Relaxed structures from a DFT study of these cases:
- octylphosphonic acid adsorbed on bare W(110)
- the reaction OctPO3H2 → C8H18O3P* + H* (by O-H scission; OctPO3H2 = octylphosphonic acid) on bare W(110)
- the reaction OctPO3H2 → C8H18O3P* + H* (by C-H scission; OctPO3H2 = octylphosphonic acid) on bare W(110)

They can include metastable forms and reference structures, such as a clean host or a free molecule. Learned potentials proposed many of the starting structures, and made any amorphous part.

A slab (C8H19O3PW84), relaxed in r2SCAN+rVV10 with the first 42 atoms held:
115
Lattice="12.9382 0 0 -5.9863 11.47 0 0 0 30" pbc="T T F"
W 3.862 0.273 6
W 11.586 0.819 6
W 6.373 1.366 6
W 1.159 1.912 6
W 8.883 2.458 6
W 3.669 3.004 6
W -1.545 3.55 6
W 6.18 4.096 6
W 0.966 4.643 6
W 8.69 5.189 6
W 3.476 5.735 6
W -1.738 6.281 6
W 5.986 6.827 6
W 0.772 7.374 6
W 8.497 7.92 6
W 3.283 8.466 6
W -1.931 9.012 6
W 5.793 9.558 6
W 0.579 10.104 6
W -4.635 10.651 6
W 3.09 11.197 6
W 0 0 8.235
W 7.724 0.546 8.235
W 2.51 1.092 8.235
W 10.235 1.639 8.235
W 5.021 2.185 8.235
W -0.193 2.731 8.235
W 7.531 3.277 8.235
W 2.317 3.823 8.235
W 10.042 4.37 8.235
W 4.828 4.916 8.235
W -0.386 5.462 8.235
W 7.338 6.008 8.235
W 2.124 6.554 8.235
W -3.09 7.1 8.235
W 4.635 7.647 8.235
W -0.579 8.193 8.235
W 7.145 8.739 8.235
W 1.931 9.285 8.235
W -3.283 9.832 8.235
W 4.442 10.378 8.235
W -0.772 10.924 8.235
W 3.863 0.273 10.48
W 11.584 0.821 10.473
W 6.375 1.364 10.479
W 1.16 1.912 10.474
W 8.885 2.457 10.474
W 3.672 3.002 10.476
W -1.534 3.57 10.487
W 6.181 4.096 10.481
W 0.964 4.643 10.476
W 8.69 5.189 10.476
W 3.476 5.734 10.476
W -1.739 6.281 10.477
W 5.985 6.828 10.483
W 0.76 7.358 10.485
W 8.495 7.921 10.481
W 3.281 8.468 10.476
W -1.932 9.011 10.475
W 5.791 9.56 10.48
W 0.582 10.103 10.474
W -4.635 10.65 10.482
W 3.089 11.196 10.479
W 0.002 -0.001 12.641
W 7.72 0.551 12.637
W 2.515 1.092 12.645
W 10.235 1.642 12.634
W -0.173 2.719 12.615
W 7.526 3.279 12.639
W 2.337 3.812 12.628
W 10.025 4.376 12.621
W 7.331 6.012 12.644
W 2.148 6.538 12.615
W -3.106 7.109 12.628
W 4.64 7.648 12.639
W -0.597 8.203 12.615
W 1.932 9.276 12.648
W -3.29 9.834 12.642
W 4.446 10.38 12.642
W -0.777 10.929 12.634
W 5.023 2.183 12.65
W 4.828 4.914 12.652
W 7.138 8.745 12.652
W -0.382 5.461 12.817
O -0.419 5.499 14.901
H 2.271 5.205 15.015
H 2.04 9.123 15.099
H 3.987 10.695 15.542
H 0.54 2.736 15.609
H 9.349 1.598 15.73
H 11.004 3.344 15.684
H 11.787 0.971 15.753
H -0.017 8.055 15.796
H -0.377 9.764 15.805
H 1.545 11.415 15.754
O 1.916 5.281 15.949
P 0.38 5.001 16.084
C 1.72 9.321 16.144
C 0.241 9.001 16.288
C 0.08 3.289 16.442
C 2.053 10.765 16.483
C 3.544 11.072 16.479
C 9.814 1.093 16.59
C 11.296 1.438 16.618
C -1.407 2.944 16.559
H 2.328 8.631 16.741
H 0.644 3.027 17.342
H -0.08 6.723 17.289
H -0.058 8.967 17.342
H 4.041 10.525 17.289
H 11.102 3.434 17.438
O -0.055 5.76 17.392
H 11.77 1.015 17.512
H 9.319 1.5 17.48
H 1.627 11.023 17.461

A slab (C8H19O3PW84), relaxed in r2SCAN+rVV10 with the first 42 atoms held:
115
Lattice="12.9382 0 0 -5.9863 11.47 0 0 0 30" pbc="T T F"
W 3.862 0.273 6
W 11.586 0.819 6
W 6.373 1.366 6
W 1.159 1.912 6
W 8.883 2.458 6
W 3.669 3.004 6
W -1.545 3.55 6
W 6.18 4.096 6
W 0.966 4.643 6
W 8.69 5.189 6
W 3.476 5.735 6
W -1.738 6.281 6
W 5.986 6.827 6
W 0.772 7.374 6
W 8.497 7.92 6
W 3.283 8.466 6
W -1.931 9.012 6
W 5.793 9.558 6
W 0.579 10.104 6
W -4.635 10.651 6
W 3.09 11.197 6
W 0 0 8.235
W 7.724 0.546 8.235
W 2.51 1.092 8.235
W 10.235 1.639 8.235
W 5.021 2.185 8.235
W -0.193 2.731 8.235
W 7.531 3.277 8.235
W 2.317 3.823 8.235
W 10.042 4.37 8.235
W 4.828 4.916 8.235
W -0.386 5.462 8.235
W 7.338 6.008 8.235
W 2.124 6.554 8.235
W -3.09 7.1 8.235
W 4.635 7.647 8.235
W -0.579 8.193 8.235
W 7.145 8.739 8.235
W 1.931 9.285 8.235
W -3.283 9.832 8.235
W 4.442 10.378 8.235
W -0.772 10.924 8.235
W 3.853 0.257 10.489
W 11.586 0.82 10.478
W 6.372 1.367 10.476
W 1.16 1.911 10.477
W 8.882 2.459 10.48
W 3.672 3.003 10.475
W -1.544 3.55 10.479
W 6.18 4.098 10.481
W 0.967 4.642 10.478
W 8.688 5.19 10.478
W 3.478 5.734 10.48
W -1.736 6.279 10.469
W 5.987 6.826 10.478
W 0.773 7.372 10.475
W 8.505 7.938 10.489
W 3.281 8.465 10.477
W -1.933 9.011 10.476
W 5.792 9.559 10.473
W 0.579 10.105 10.476
W -4.635 10.65 10.479
W 3.09 11.198 10.478
W 12.925 0.009 12.625
W 7.727 0.55 12.64
W 2.5 1.113 12.621
W 10.227 1.644 12.647
W 5.022 2.184 12.64
W -0.199 2.735 12.64
W 7.532 3.279 12.645
W 2.318 3.826 12.64
W 10.039 4.37 12.644
W 4.829 4.916 12.644
W -0.387 5.462 12.638
W 2.128 6.548 12.646
W -3.076 7.092 12.621
W 4.634 7.643 12.638
W -0.572 8.183 12.624
W 7.133 8.743 12.626
W 1.931 9.278 12.636
W 4.438 10.377 12.634
W -0.752 10.922 12.619
W 7.346 6.014 12.651
W -3.282 9.832 12.804
O -3.26 10.025 14.888
H 8.769 7.575 15.141
H 6.1 10.684 15.418
H -1.006 8.084 15.518
H 1.329 8.993 15.503
H 3.711 9.851 15.461
H -0.532 10.607 15.524
H 1.855 11.449 15.708
H 10.255 0.798 15.875
H -0.323 1.638 16.029
O -3.847 7.83 16.047
P -2.998 9.146 16.086
H 1.002 0.549 16.34
C -1.282 8.751 16.348
C 1.114 9.56 16.424
C -0.355 9.97 16.404
C 3.536 10.328 16.441
C 5.97 11.088 16.434
C 2.071 10.741 16.523
C 10.495 0.017 16.612
C -0.025 0.784 16.644
H 6.206 10.257 17.114
H 3.748 9.55 17.186
H -1.22 8.149 17.26
H 1.295 8.863 17.252
H -4.26 10.364 17.34
H -0.595 10.58 17.28
O -3.415 9.895 17.406
H 1.89 11.289 17.456
H 10.354 0.477 17.598
H -0.015 1.117 17.686

A slab (C8H19O3PW84), relaxed in r2SCAN+rVV10 with the first 42 atoms held:
115
Lattice="12.9382 0 0 -5.9863 11.47 0 0 0 30" pbc="T T F"
W 3.862 0.273 6
W 11.586 0.819 6
W 6.373 1.366 6
W 1.159 1.912 6
W 8.883 2.458 6
W 3.669 3.004 6
W -1.545 3.55 6
W 6.18 4.096 6
W 0.966 4.643 6
W 8.69 5.189 6
W 3.476 5.735 6
W -1.738 6.281 6
W 5.986 6.827 6
W 0.772 7.374 6
W 8.497 7.92 6
W 3.283 8.466 6
W -1.931 9.012 6
W 5.793 9.558 6
W 0.579 10.104 6
W -4.635 10.651 6
W 3.09 11.197 6
W 0 0 8.235
W 7.724 0.546 8.235
W 2.51 1.092 8.235
W 10.235 1.639 8.235
W 5.021 2.185 8.235
W -0.193 2.731 8.235
W 7.531 3.277 8.235
W 2.317 3.823 8.235
W 10.042 4.37 8.235
W 4.828 4.916 8.235
W -0.386 5.462 8.235
W 7.338 6.008 8.235
W 2.124 6.554 8.235
W -3.09 7.1 8.235
W 4.635 7.647 8.235
W -0.579 8.193 8.235
W 7.145 8.739 8.235
W 1.931 9.285 8.235
W -3.283 9.832 8.235
W 4.442 10.378 8.235
W -0.772 10.924 8.235
W 3.862 0.272 10.48
W 11.588 0.821 10.481
W 6.374 1.366 10.479
W 1.157 1.912 10.478
W 8.885 2.457 10.48
W 3.671 3.002 10.469
W -1.544 3.549 10.478
W 6.18 4.095 10.475
W 0.974 4.66 10.488
W 8.688 5.187 10.478
W 3.475 5.734 10.476
W -1.74 6.282 10.472
W 5.986 6.827 10.476
W 0.772 7.373 10.479
W 8.497 7.92 10.478
W 3.273 8.45 10.489
W -1.931 9.013 10.478
W 5.793 9.56 10.476
W 0.581 10.105 10.476
W -4.635 10.652 10.481
W 3.093 11.196 10.475
W 0.002 0.001 12.645
W 7.725 0.551 12.64
W 2.509 1.092 12.644
W 10.236 1.64 12.644
W 5.021 2.186 12.638
W 7.535 3.272 12.649
W 2.332 3.815 12.62
W 10.04 4.366 12.639
W 4.836 4.907 12.625
W -0.4 5.466 12.626
W 7.339 6.001 12.637
W -3.093 7.1 12.635
W 4.654 7.644 12.621
W -0.594 8.202 12.623
W 7.147 8.741 12.642
W 1.921 9.307 12.62
W -3.291 9.835 12.648
W 4.442 10.376 12.64
W -0.779 10.928 12.64
W -0.185 2.737 12.65
W 2.122 6.556 12.803
O 2.111 6.746 14.883
H 1.182 4.301 15.11
H 4.329 4.803 15.591
H 6.654 5.698 15.623
H 9.031 6.518 15.615
H -1.517 7.331 15.555
H 4.79 7.321 15.552
H 7.173 8.154 15.706
H -3.36 8.959 15.805
H -1.012 9.806 15.871
O 1.475 4.555 16.026
P 2.326 5.869 16.092
C 4.033 5.482 16.404
H 0.314 8.791 16.378
C 6.422 6.306 16.511
C 4.952 6.708 16.45
C 8.839 7.081 16.542
C -1.668 7.85 16.514
C 7.372 7.495 16.566
C -3.134 8.256 16.621
C -0.728 9.046 16.604
H 4.079 4.9 17.329
H -1.44 7.111 17.296
H 1.007 7.065 17.31
H 4.691 7.338 17.306
H 6.593 5.654 17.377
H 9.039 6.382 17.364
O 1.864 6.622 17.395
H 7.168 8.095 17.461
H -3.297 8.811 17.553
H -0.762 9.511 17.592

A slab (C8H19O3PW84), relaxed in r2SCAN+rVV10 with the first 42 atoms held:
115
Lattice="12.9382 0 0 -5.9863 11.47 0 0 0 30" pbc="T T F"
W 3.862 0.273 6
W 11.586 0.819 6
W 6.373 1.366 6
W 1.159 1.912 6
W 8.883 2.458 6
W 3.669 3.004 6
W -1.545 3.55 6
W 6.18 4.096 6
W 0.966 4.643 6
W 8.69 5.189 6
W 3.476 5.735 6
W -1.738 6.281 6
W 5.986 6.827 6
W 0.772 7.374 6
W 8.497 7.92 6
W 3.283 8.466 6
W -1.931 9.012 6
W 5.793 9.558 6
W 0.579 10.104 6
W -4.635 10.651 6
W 3.09 11.197 6
W 0 0 8.235
W 7.724 0.546 8.235
W 2.51 1.092 8.235
W 10.235 1.639 8.235
W 5.021 2.185 8.235
W -0.193 2.731 8.235
W 7.531 3.277 8.235
W 2.317 3.823 8.235
W 10.042 4.37 8.235
W 4.828 4.916 8.235
W -0.386 5.462 8.235
W 7.338 6.008 8.235
W 2.124 6.554 8.235
W -3.09 7.1 8.235
W 4.635 7.647 8.235
W -0.579 8.193 8.235
W 7.145 8.739 8.235
W 1.931 9.285 8.235
W -3.283 9.832 8.235
W 4.442 10.378 8.235
W -0.772 10.924 8.235
W 3.862 0.274 10.477
W 11.587 0.82 10.482
W 6.36 1.347 10.486
W 1.157 1.913 10.481
W 8.881 2.46 10.473
W 3.668 3.004 10.476
W -1.547 3.552 10.48
W 6.181 4.095 10.474
W 0.964 4.643 10.483
W 8.69 5.19 10.479
W 3.477 5.734 10.481
W -1.74 6.282 10.476
W 5.989 6.825 10.479
W 0.774 7.374 10.476
W 8.499 7.918 10.474
W 3.287 8.464 10.476
W -1.923 9.031 10.485
W 5.795 9.558 10.48
W 0.578 10.105 10.476
W -4.634 10.652 10.475
W 3.09 11.196 10.474
W 12.933 0.005 12.642
W 7.745 0.535 12.614
W 2.495 1.103 12.628
W 10.236 1.638 12.641
W 5.007 2.196 12.621
W 7.528 3.276 12.634
W 2.31 3.827 12.644
W 10.042 4.364 12.642
W 4.823 4.92 12.639
W -0.384 5.456 12.639
W 7.332 6.01 12.636
W -3.08 7.103 12.648
W 4.637 7.645 12.65
W -0.553 8.18 12.614
W 7.139 8.74 12.634
W 1.951 9.273 12.628
W -3.3 9.843 12.615
W 4.445 10.375 12.645
W -0.201 2.734 12.652
W 2.126 6.555 12.652
W -0.769 10.92 12.817
O -0.819 10.93 14.902
H 0.684 8.679 15.008
H -2.899 7.074 15.078
H 9.565 4.614 15.528
H 2.081 11.344 15.608
H 6.394 1.792 15.667
H 7.179 4.061 15.702
H 7.788 6.442 15.748
H 8.862 2.188 15.756
H -4.579 8.915 15.809
H -2.898 9.387 15.788
O 0.454 8.957 15.943
C -3.212 7.26 16.127
P -0.006 10.448 16.082
C -3.613 8.717 16.282
C 7.363 0.032 16.439
C 6.985 1.512 16.548
C 9.024 4.83 16.464
C 8.604 6.294 16.471
C 8.212 2.414 16.613
C 7.834 3.888 16.57
H -2.313 7.037 16.713
H 9.738 4.641 17.274
H -3.711 8.993 17.338
H -1.744 10.062 17.288
H 1.866 11.126 17.342
H 6.345 1.671 17.421
O -0.877 10.482 17.392
H 8.797 2.196 17.514
H 7.234 4.145 17.453
H 8.184 6.549 17.452

A slab (C8H19O3PW84), relaxed in r2SCAN+rVV10 with the first 42 atoms held:
115
Lattice="12.9382 0 0 -5.9863 11.47 0 0 0 30" pbc="T T F"
W 3.862 0.273 6
W 11.586 0.819 6
W 6.373 1.366 6
W 1.159 1.912 6
W 8.883 2.458 6
W 3.669 3.004 6
W -1.545 3.55 6
W 6.18 4.096 6
W 0.966 4.643 6
W 8.69 5.189 6
W 3.476 5.735 6
W -1.738 6.281 6
W 5.986 6.827 6
W 0.772 7.374 6
W 8.497 7.92 6
W 3.283 8.466 6
W -1.931 9.012 6
W 5.793 9.558 6
W 0.579 10.104 6
W -4.635 10.651 6
W 3.09 11.197 6
W 0 0 8.235
W 7.724 0.546 8.235
W 2.51 1.092 8.235
W 10.235 1.639 8.235
W 5.021 2.185 8.235
W -0.193 2.731 8.235
W 7.531 3.277 8.235
W 2.317 3.823 8.235
W 10.042 4.37 8.235
W 4.828 4.916 8.235
W -0.386 5.462 8.235
W 7.338 6.008 8.235
W 2.124 6.554 8.235
W -3.09 7.1 8.235
W 4.635 7.647 8.235
W -0.579 8.193 8.235
W 7.145 8.739 8.235
W 1.931 9.285 8.235
W -3.283 9.832 8.235
W 4.442 10.378 8.235
W -0.772 10.924 8.235
W 3.861 0.27 10.475
W 11.589 0.822 10.48
W 6.373 1.367 10.477
W 1.157 1.909 10.479
W 8.885 2.461 10.48
W 3.667 2.999 10.467
W -1.542 3.552 10.482
W 6.181 4.097 10.48
W 0.968 4.648 10.481
W 8.692 5.19 10.481
W 3.477 5.739 10.485
W -1.738 6.281 10.48
W 5.989 6.832 10.481
W 0.765 7.37 10.479
W 8.496 7.919 10.476
W 3.285 8.459 10.49
W -1.935 9.012 10.475
W 5.791 9.551 10.481
W 0.576 10.106 10.472
W -4.637 10.649 10.48
W 3.093 11.201 10.469
W 7.732 0.559 12.646
W 2.507 1.088 12.638
W 10.238 1.642 12.644
W 5.021 2.17 12.641
W -0.189 2.734 12.646
W 7.547 3.273 12.647
W 2.329 3.805 12.634
W 10.05 4.372 12.649
W 4.856 4.871 12.602
W 7.343 6.006 12.638
W -3.086 7.1 12.642
W -0.576 8.193 12.64
W 7.124 8.735 12.641
W 1.902 9.33 12.604
W -3.285 9.83 12.639
W 4.417 10.378 12.645
W -0.777 10.926 12.635
W 6.941 11.467 12.643
W -0.365 5.467 12.65
W 2.127 6.516 12.688
W 4.633 7.681 12.707
O 3.411 6.958 14.473
H 3.176 9.492 15.028
H 0.866 7.132 15.187
H -2.626 10.491 15.519
H -0.512 9.161 15.558
H -2.814 8.012 15.7
H -4.895 9.39 15.655
H 7.779 6.927 15.832
P 2.898 7.493 15.822
H 5.743 8.356 15.863
O 3.077 9.039 15.92
H 5.4 5.906 16.023
O 1.404 7.086 16.02
H -0.271 10.723 16.33
C -0.807 9.775 16.418
C -2.313 9.968 16.437
C -3.083 8.66 16.549
C -4.589 8.864 16.573
C 7.557 7.573 16.695
C 6.057 7.818 16.768
C 5.264 6.528 16.915
C 3.765 6.729 17.172
H 3.263 5.77 17.329
H -0.457 9.264 17.319
H -2.599 10.631 17.263
H -4.853 9.533 17.402
H -2.766 8.121 17.451
H 7.884 7.02 17.584
H 5.834 8.487 17.61
H 5.661 5.95 17.755
H 3.589 7.342 18.061

A slab (C8H19O3PW84), relaxed in r2SCAN+rVV10 with the first 42 atoms held:
115
Lattice="12.9382 0 0 -5.9863 11.47 0 0 0 30" pbc="T T F"
W 3.862 0.273 6
W 11.586 0.819 6
W 6.373 1.366 6
W 1.159 1.912 6
W 8.883 2.458 6
W 3.669 3.004 6
W -1.545 3.55 6
W 6.18 4.096 6
W 0.966 4.643 6
W 8.69 5.189 6
W 3.476 5.735 6
W -1.738 6.281 6
W 5.986 6.827 6
W 0.772 7.374 6
W 8.497 7.92 6
W 3.283 8.466 6
W -1.931 9.012 6
W 5.793 9.558 6
W 0.579 10.104 6
W -4.635 10.651 6
W 3.09 11.197 6
W 0 0 8.235
W 7.724 0.546 8.235
W 2.51 1.092 8.235
W 10.235 1.639 8.235
W 5.021 2.185 8.235
W -0.193 2.731 8.235
W 7.531 3.277 8.235
W 2.317 3.823 8.235
W 10.042 4.37 8.235
W 4.828 4.916 8.235
W -0.386 5.462 8.235
W 7.338 6.008 8.235
W 2.124 6.554 8.235
W -3.09 7.1 8.235
W 4.635 7.647 8.235
W -0.579 8.193 8.235
W 7.145 8.739 8.235
W 1.931 9.285 8.235
W -3.283 9.832 8.235
W 4.442 10.378 8.235
W -0.772 10.924 8.235
W 3.852 0.257 10.489
W 11.586 0.82 10.478
W 6.372 1.367 10.476
W 1.16 1.912 10.476
W 8.882 2.459 10.481
W 3.672 3.003 10.475
W -1.545 3.55 10.48
W 6.181 4.098 10.481
W 0.967 4.643 10.478
W 8.688 5.189 10.478
W 3.478 5.734 10.48
W -1.736 6.279 10.469
W 5.988 6.826 10.478
W 0.773 7.372 10.476
W 8.505 7.937 10.488
W 3.281 8.464 10.478
W -1.932 9.011 10.476
W 5.791 9.559 10.472
W 0.579 10.104 10.476
W -4.635 10.65 10.479
W 3.09 11.198 10.478
W 12.923 0.009 12.624
W 7.727 0.548 12.641
W 2.5 1.114 12.621
W 10.227 1.642 12.648
W 5.022 2.183 12.64
W -0.199 2.735 12.64
W 7.533 3.278 12.645
W 2.317 3.828 12.639
W 10.04 4.369 12.644
W 4.829 4.917 12.644
W -0.386 5.464 12.638
W 2.128 6.549 12.65
W -3.075 7.092 12.62
W 4.633 7.642 12.638
W -0.571 8.184 12.625
W 7.131 8.743 12.626
W 1.932 9.278 12.637
W 4.438 10.377 12.635
W -0.753 10.921 12.62
W 7.346 6.014 12.65
W -3.284 9.832 12.803
O -3.293 10.023 14.883
H 8.725 7.578 15.115
H -0.606 10.606 15.546
H 6.024 10.626 15.532
H -1.062 8.086 15.583
H 1.261 8.987 15.608
H 3.636 9.813 15.594
H 1.778 11.445 15.706
H 10.174 0.783 15.818
H -0.413 1.624 15.893
O -3.913 7.831 16.029
P -3.067 9.148 16.091
H 0.911 0.592 16.368
C -1.358 8.765 16.397
C -0.44 9.991 16.443
C 1.03 9.591 16.5
C 3.446 10.364 16.529
C 5.879 11.127 16.501
C 10.401 0.066 16.621
C -0.127 0.847 16.608
C 1.98 10.78 16.56
H -1.308 8.181 17.322
H 3.647 9.653 17.34
H -4.382 10.344 17.313
H 6.108 10.374 17.268
H -0.701 10.619 17.301
H 1.202 8.933 17.361
O -3.526 9.899 17.397
H 1.779 11.372 17.461
H 10.244 0.606 17.563
H -0.152 1.293 17.606

A slab (C8H19O3PW84), relaxed in r2SCAN+rVV10 with the first 42 atoms held:
115
Lattice="12.9382 0 0 -5.9863 11.47 0 0 0 30" pbc="T T F"
W 3.862 0.273 6
W 11.586 0.819 6
W 6.373 1.366 6
W 1.159 1.912 6
W 8.883 2.458 6
W 3.669 3.004 6
W -1.545 3.55 6
W 6.18 4.096 6
W 0.966 4.643 6
W 8.69 5.189 6
W 3.476 5.735 6
W -1.738 6.281 6
W 5.986 6.827 6
W 0.772 7.374 6
W 8.497 7.92 6
W 3.283 8.466 6
W -1.931 9.012 6
W 5.793 9.558 6
W 0.579 10.104 6
W -4.635 10.651 6
W 3.09 11.197 6
W 0 0 8.235
W 7.724 0.546 8.235
W 2.51 1.092 8.235
W 10.235 1.639 8.235
W 5.021 2.185 8.235
W -0.193 2.731 8.235
W 7.531 3.277 8.235
W 2.317 3.823 8.235
W 10.042 4.37 8.235
W 4.828 4.916 8.235
W -0.386 5.462 8.235
W 7.338 6.008 8.235
W 2.124 6.554 8.235
W -3.09 7.1 8.235
W 4.635 7.647 8.235
W -0.579 8.193 8.235
W 7.145 8.739 8.235
W 1.931 9.285 8.235
W -3.283 9.832 8.235
W 4.442 10.378 8.235
W -0.772 10.924 8.235
W 3.858 0.269 10.467
W 11.591 0.819 10.483
W 6.374 1.364 10.478
W 1.159 1.917 10.476
W 8.888 2.457 10.479
W 3.671 3.011 10.48
W -1.542 3.549 10.48
W 6.186 4.098 10.475
W 0.976 4.661 10.497
W 8.688 5.186 10.478
W 3.474 5.735 10.5
W -1.739 6.283 10.478
W 5.982 6.816 10.482
W 0.764 7.382 10.464
W 8.495 7.916 10.48
W 3.275 8.455 10.478
W -1.937 9.013 10.474
W 5.794 9.559 10.474
W 0.578 10.106 10.473
W -4.638 10.649 10.476
W 3.092 11.198 10.475
W -0.002 0.004 12.645
W 7.733 0.537 12.644
W 2.519 1.086 12.628
W 10.226 1.616 12.643
W 5.056 2.136 12.601
W 7.545 3.263 12.642
W -0.397 5.485 12.632
W 7.334 5.989 12.642
W -3.092 7.109 12.64
W 4.654 7.653 12.629
W -0.599 8.202 12.624
W 7.147 8.736 12.634
W 1.921 9.296 12.623
W -3.289 9.833 12.642
W 4.436 10.372 12.636
W -0.775 10.913 12.636
W -0.176 2.732 12.665
W 2.343 3.768 12.659
W 10.029 4.358 12.657
W 4.849 4.933 12.687
W 2.092 6.62 12.757
H -1.189 4.134 13.739
O 3.56 4.326 14.435
O 2.199 6.426 14.832
H 4.648 7.493 15.19
H 2.667 1.528 15.389
P 2.956 5.289 15.5
H 6.139 9.389 15.529
H -5.129 11.221 15.597
H -2.742 10.561 15.67
H 1.312 3.97 15.901
H -4.458 8.804 15.978
H 4.202 1.318 16.231
H 6.783 7 16.214
C 3.127 1.14 16.311
C 4.671 7.318 16.28
O 1.991 4.441 16.414
H 5.094 5.188 16.43
C 6.436 9.099 16.549
C -4.681 10.865 16.539
C -3.185 11.138 16.496
C 4.253 5.873 16.579
H 3.935 8.011 16.697
C 7.92 9.392 16.718
C 6.076 7.635 16.765
H 2.738 1.743 17.136
H 5.846 9.731 17.223
H -5.148 11.455 17.337
H -2.715 10.761 17.412
H 3.921 5.76 17.614
H -4.676 9.051 17.703
H 6.181 7.371 17.825

A slab (C8H19O3PW84), relaxed in r2SCAN+rVV10 with the first 42 atoms held:
115
Lattice="12.9382 0 0 -5.9863 11.47 0 0 0 30" pbc="T T F"
W 3.862 0.273 6
W 11.586 0.819 6
W 6.373 1.366 6
W 1.159 1.912 6
W 8.883 2.458 6
W 3.669 3.004 6
W -1.545 3.55 6
W 6.18 4.096 6
W 0.966 4.643 6
W 8.69 5.189 6
W 3.476 5.735 6
W -1.738 6.281 6
W 5.986 6.827 6
W 0.772 7.374 6
W 8.497 7.92 6
W 3.283 8.466 6
W -1.931 9.012 6
W 5.793 9.558 6
W 0.579 10.104 6
W -4.635 10.651 6
W 3.09 11.197 6
W 0 0 8.235
W 7.724 0.546 8.235
W 2.51 1.092 8.235
W 10.235 1.639 8.235
W 5.021 2.185 8.235
W -0.193 2.731 8.235
W 7.531 3.277 8.235
W 2.317 3.823 8.235
W 10.042 4.37 8.235
W 4.828 4.916 8.235
W -0.386 5.462 8.235
W 7.338 6.008 8.235
W 2.124 6.554 8.235
W -3.09 7.1 8.235
W 4.635 7.647 8.235
W -0.579 8.193 8.235
W 7.145 8.739 8.235
W 1.931 9.285 8.235
W -3.283 9.832 8.235
W 4.442 10.378 8.235
W -0.772 10.924 8.235
W 3.857 0.275 10.467
W 11.589 0.823 10.478
W 6.361 1.353 10.479
W 1.157 1.915 10.481
W 8.877 2.447 10.479
W 3.669 3.006 10.475
W -1.545 3.556 10.475
W 6.183 4.096 10.47
W 0.965 4.646 10.479
W 8.691 5.186 10.477
W 3.478 5.733 10.478
W -1.74 6.284 10.474
W 5.987 6.823 10.476
W 0.777 7.385 10.479
W 8.498 7.918 10.473
W 3.284 8.46 10.475
W -1.926 9.031 10.481
W 5.795 9.554 10.48
W 0.586 10.119 10.495
W -4.633 10.654 10.478
W 3.094 11.181 10.472
W 2.487 1.109 12.635
W 10.27 1.649 12.632
W 4.997 2.197 12.594
W -0.175 2.76 12.647
W 7.539 3.289 12.645
W 2.311 3.841 12.65
W 10.058 4.362 12.637
W 4.822 4.918 12.635
W -0.374 5.469 12.647
W 7.333 6.005 12.635
W 2.132 6.551 12.638
W 4.644 7.638 12.642
W -0.586 8.175 12.602
W 7.141 8.724 12.633
W -3.309 9.85 12.619
W 4.463 10.351 12.621
W 0.016 0.013 12.663
W 7.741 0.556 12.706
W -3.093 7.101 12.65
W 1.937 9.282 12.7
W -0.783 10.923 12.765
H 11.233 0.22 13.741
H 7.728 2.866 14.823
O -0.609 10.828 14.889
C 7.773 0.718 14.996
O 1.711 9.556 15.031
H -3.103 6.906 15.071
H 8.791 0.504 15.334
H 6.209 2.18 15.409
P 0.803 10.844 15.445
C 7.297 2.082 15.498
H 8.931 4.535 15.532
H 1.486 8.726 15.48
H -4.367 8.976 15.82
H -2.622 9.205 15.886
H 7.613 6.568 16.052
C -3.26 7.143 16.146
C -3.453 8.639 16.318
C 8.745 4.812 16.58
C 8.503 6.315 16.645
H -2.333 6.814 16.631
H 6.646 4.328 16.692
C 7.748 2.484 16.904
H 8.798 2.202 17.039
O 0.636 10.571 17.015
C 7.588 3.989 17.142
H 9.663 4.561 17.126
H -0.296 10.546 17.267
H -3.538 8.901 17.377
H 7.173 1.908 17.635
H 8.272 6.605 17.679
H 7.503 4.187 18.215
